Relaxed structures: P-3m1 TiS2(0001) on P4/nmm NaMgAs(001)

9 cells of TiS2(0001) on 5 of NaMgAs(001), with [1-100] along [110]; the film is strained by +4.5% and +0.5% in the plane and −1.6% along its normal. The learned potential PET-MAD placed the film on the substrate, for up to three pairs of terminations. DFT then relaxed up to 6 Å on each side of the interface, with the rest of the substrate held and the rest of the film rigid, and the same atoms of each slab alone.

The interface (30 As, 30 Mg, 30 Na, 72 S and 36 Ti atoms), relaxed in r2SCAN+rVV10:
198
Lattice="4.3654 4.3654 0 -13.0961 8.7307 0 0 0 56" pbc="T T F"
Na -0.007 2.186 7.421
Na -8.737 6.552 7.421
Na -4.372 6.552 7.421
Na -0.007 6.552 7.421
Na -8.737 10.917 7.421
As -2.193 4.369 8.342
As 2.172 4.369 8.342
As -10.924 8.734 8.342
As -6.559 8.734 8.342
As -2.193 8.734 8.342
Mg -2.192 2.184 9.902
Mg 2.173 2.184 9.902
Mg -4.378 4.365 9.9
Mg -0.012 4.365 9.9
Mg 4.353 4.365 9.9
Mg -6.558 6.549 9.902
Mg -2.192 6.549 9.902
Mg -8.743 8.73 9.9
Mg -4.378 8.73 9.9
Mg -6.558 10.915 9.902
As -0.008 2.185 11.43
As -8.738 6.55 11.43
As -4.373 6.55 11.43
As -0.008 6.55 11.43
As -8.738 10.916 11.43
Na -6.548 4.365 12.444
Na -2.183 4.365 12.444
Na 2.183 4.365 12.444
Na -10.913 8.731 12.444
Na -6.548 8.731 12.444
Na 0 2.183 14.353
Na -8.731 6.548 14.353
Na -4.365 6.548 14.353
Na 0 6.548 14.353
Na -8.731 10.913 14.353
As -6.548 4.365 15.398
As -2.183 4.365 15.398
As 2.183 4.365 15.398
As -10.913 8.731 15.398
As -6.548 8.731 15.398
Mg 0 0 16.941
Mg -2.183 2.183 16.941
Mg 2.183 2.183 16.941
Mg -4.365 4.365 16.941
Mg 0 4.365 16.941
Mg -6.548 6.548 16.941
Mg -2.183 6.548 16.941
Mg -8.731 8.731 16.941
Mg -4.365 8.731 16.941
Mg -6.548 10.913 16.941
As 0 2.183 18.483
As -8.731 6.548 18.483
As -4.365 6.548 18.483
As 0 6.548 18.483
As -8.731 10.913 18.483
Na -6.548 4.365 19.528
Na -2.183 4.365 19.528
Na 2.183 4.365 19.528
Na -10.913 8.731 19.528
Na -6.548 8.731 19.528
Na 0 2.183 21.437
Na -8.731 6.548 21.437
Na -4.365 6.548 21.437
Na 0 6.548 21.437
Na -8.731 10.913 21.437
As -6.547 4.367 22.427
As -2.198 4.351 22.434
As 2.183 4.37 22.436
As -10.929 8.723 22.426
As -6.554 8.727 22.422
Mg -2.192 2.178 24.03
Mg 2.177 2.176 23.98
Mg -4.374 4.36 24.022
Mg -0.01 4.361 23.988
Mg 4.358 4.361 24.025
Mg -6.552 6.544 23.995
Mg -2.193 6.544 23.976
Mg -8.738 8.723 23.976
Mg -4.374 8.731 23.981
Mg -6.559 10.91 23.989
As 0.003 2.183 25.498
As -8.738 6.543 25.484
As -0.023 6.538 25.501
As -4.373 6.557 25.49
As -8.739 10.895 25.491
Na 2.008 4.15 26.825
Na -2.346 8.625 26.788
Na -10.733 8.743 26.818
Na -6.592 8.753 26.769
Na -2.075 4.564 26.863
S -1.007 0.914 29.019
S -3.451 3.323 29.016
S -0.044 4.302 29.007
S -5.862 5.768 29.014
S -2.468 6.719 29.005
S -8.304 8.183 29.004
S -4.881 9.15 29.007
S -10.721 10.62 29.007
S -7.327 11.566 29.009
Ti -1.502 2.85 30.422
Ti 1.91 3.831 30.445
Ti -3.923 5.265 30.419
Ti -0.536 6.241 30.422
Ti -9.758 6.733 30.414
Ti -6.335 7.702 30.425
Ti -2.948 8.688 30.436
Ti -12.171 9.164 30.423
Ti -8.775 10.116 30.416
S 0.455 2.378 31.776
S -5.364 3.83 31.776
S -1.968 4.807 31.777
S 1.422 5.775 31.779
S -7.794 6.261 31.771
S -4.395 7.227 31.772
S -10.212 8.684 31.772
S -6.822 9.656 31.771
S -9.243 12.075 31.776
S -0.983 0.939 34.695
S -3.408 3.364 34.695
S -0.013 4.334 34.695
S -5.834 5.789 34.695
S -2.438 6.759 34.695
S -8.259 8.214 34.695
S -4.864 9.184 34.695
S -10.684 10.639 34.695
S -7.289 11.61 34.695
Ti -1.46 2.888 36.068
Ti 1.936 3.858 36.068
Ti -3.885 5.313 36.068
Ti -0.489 6.283 36.068
Ti -9.705 6.768 36.068
Ti -6.31 7.738 36.068
Ti -2.915 8.708 36.068
Ti -12.131 9.193 36.068
Ti -8.735 10.164 36.068
S 0.487 2.412 37.438
S -5.333 3.867 37.438
S -1.938 4.837 37.438
S 1.457 5.807 37.438
S -7.758 6.292 37.438
S -4.363 7.262 37.438
S -10.184 8.718 37.438
S -6.788 9.688 37.438
S -9.214 12.113 37.438
S -0.983 0.939 40.327
S -3.408 3.364 40.327
S -0.013 4.334 40.327
S -5.834 5.789 40.327
S -2.438 6.759 40.327
S -8.259 8.214 40.327
S -4.864 9.184 40.327
S -10.684 10.639 40.327
S -7.289 11.61 40.327
Ti -1.46 2.888 41.699
Ti 1.936 3.858 41.699
Ti -3.885 5.313 41.699
Ti -0.489 6.283 41.699
Ti -9.705 6.768 41.699
Ti -6.31 7.738 41.699
Ti -2.915 8.708 41.699
Ti -12.131 9.193 41.699
Ti -8.735 10.164 41.699
S 0.487 2.412 43.069
S -5.333 3.867 43.069
S -1.938 4.837 43.069
S 1.457 5.807 43.069
S -7.758 6.292 43.069
S -4.363 7.262 43.069
S -10.184 8.718 43.069
S -6.788 9.688 43.069
S -9.214 12.113 43.069
S -0.955 0.974 45.953
S -3.38 3.399 45.953
S 0.015 4.37 45.953
S -5.805 5.825 45.953
S -2.41 6.795 45.953
S -8.23 8.25 45.953
S -4.835 9.22 45.953
S -10.656 10.675 45.953
S -7.26 11.645 45.953
Ti -1.436 2.913 47.32
Ti 1.96 3.883 47.32
Ti -3.861 5.338 47.32
Ti -0.466 6.308 47.32
Ti -9.681 6.793 47.32
Ti -6.286 7.764 47.32
Ti -2.891 8.734 47.32
Ti -12.107 9.219 47.32
Ti -8.711 10.189 47.32
S 0.515 2.447 48.688
S -5.306 3.902 48.688
S -1.911 4.872 48.688
S 1.485 5.842 48.688
S -7.731 6.327 48.688
S -4.336 7.297 48.688
S -10.156 8.752 48.688
S -6.761 9.722 48.688
S -9.186 12.148 48.688

The strained slab of P-3m1 TiS2(0001) alone (72 S and 36 Ti atoms), relaxed in r2SCAN+rVV10:
108
Lattice="4.3654 4.3654 0 -13.0961 8.7307 0 0 0 33.6" pbc="T T F"
S -1.034 0.893 6.99
S -3.459 3.319 6.989
S -0.064 4.288 6.989
S -5.884 5.743 6.989
S -2.49 6.713 6.989
S -8.309 8.169 6.989
S -4.914 9.139 6.989
S -10.735 10.594 6.989
S -7.339 11.565 6.99
Ti -1.504 2.828 8.361
Ti 1.896 3.804 8.36
Ti -3.927 5.255 8.363
Ti -0.533 6.223 8.358
Ti -9.746 6.71 8.361
Ti -6.352 7.681 8.36
Ti -2.957 8.65 8.362
Ti -12.168 9.138 8.365
Ti -8.777 10.109 8.36
S 0.438 2.366 9.729
S -5.382 3.821 9.73
S -1.987 4.792 9.73
S 1.409 5.761 9.73
S -7.807 6.247 9.73
S -4.412 7.217 9.73
S -10.23 8.672 9.73
S -6.836 9.642 9.729
S -9.263 12.068 9.73
S -0.998 0.923 12.619
S -3.423 3.348 12.619
S -0.028 4.318 12.619
S -5.848 5.773 12.619
S -2.453 6.743 12.619
S -8.274 8.199 12.619
S -4.878 9.169 12.619
S -10.699 10.624 12.619
S -7.304 11.594 12.619
Ti -1.474 2.872 13.992
Ti 1.921 3.842 13.992
Ti -3.9 5.297 13.992
Ti -0.504 6.268 13.992
Ti -9.72 6.753 13.992
Ti -6.325 7.723 13.992
Ti -2.93 8.693 13.992
Ti -12.145 9.178 13.992
Ti -8.75 10.148 13.992
S 0.472 2.396 15.362
S -5.348 3.852 15.362
S -1.953 4.822 15.362
S 1.442 5.792 15.362
S -7.773 6.277 15.362
S -4.378 7.247 15.362
S -10.199 8.702 15.362
S -6.803 9.672 15.362
S -9.229 12.097 15.362
S -0.998 0.923 18.25
S -3.423 3.348 18.25
S -0.028 4.318 18.25
S -5.848 5.773 18.25
S -2.453 6.743 18.25
S -8.274 8.199 18.25
S -4.878 9.169 18.25
S -10.699 10.624 18.25
S -7.304 11.594 18.25
Ti -1.474 2.872 19.623
Ti 1.921 3.842 19.623
Ti -3.9 5.297 19.623
Ti -0.504 6.268 19.623
Ti -9.72 6.753 19.623
Ti -6.325 7.723 19.623
Ti -2.93 8.693 19.623
Ti -12.145 9.178 19.623
Ti -8.75 10.148 19.623
S 0.472 2.396 20.993
S -5.348 3.852 20.993
S -1.953 4.822 20.993
S 1.442 5.792 20.993
S -7.773 6.277 20.993
S -4.378 7.247 20.993
S -10.199 8.702 20.993
S -6.803 9.672 20.993
S -9.229 12.097 20.993
S -0.97 0.959 23.876
S -3.395 3.384 23.876
S 0 4.354 23.876
S -5.82 5.809 23.876
S -2.425 6.779 23.876
S -8.245 8.234 23.876
S -4.85 9.204 23.876
S -10.671 10.659 23.876
S -7.275 11.63 23.876
Ti -1.451 2.897 25.244
Ti 1.945 3.868 25.244
Ti -3.876 5.323 25.244
Ti -0.48 6.293 25.244
Ti -9.696 6.778 25.244
Ti -6.301 7.748 25.244
Ti -2.906 8.718 25.244
Ti -12.121 9.203 25.244
Ti -8.726 10.173 25.244
S 0.5 2.431 26.611
S -5.321 3.886 26.611
S -1.926 4.856 26.611
S 1.47 5.826 26.611
S -7.746 6.311 26.611
S -4.351 7.282 26.611
S -10.171 8.737 26.611
S -6.776 9.707 26.611
S -9.201 12.132 26.611
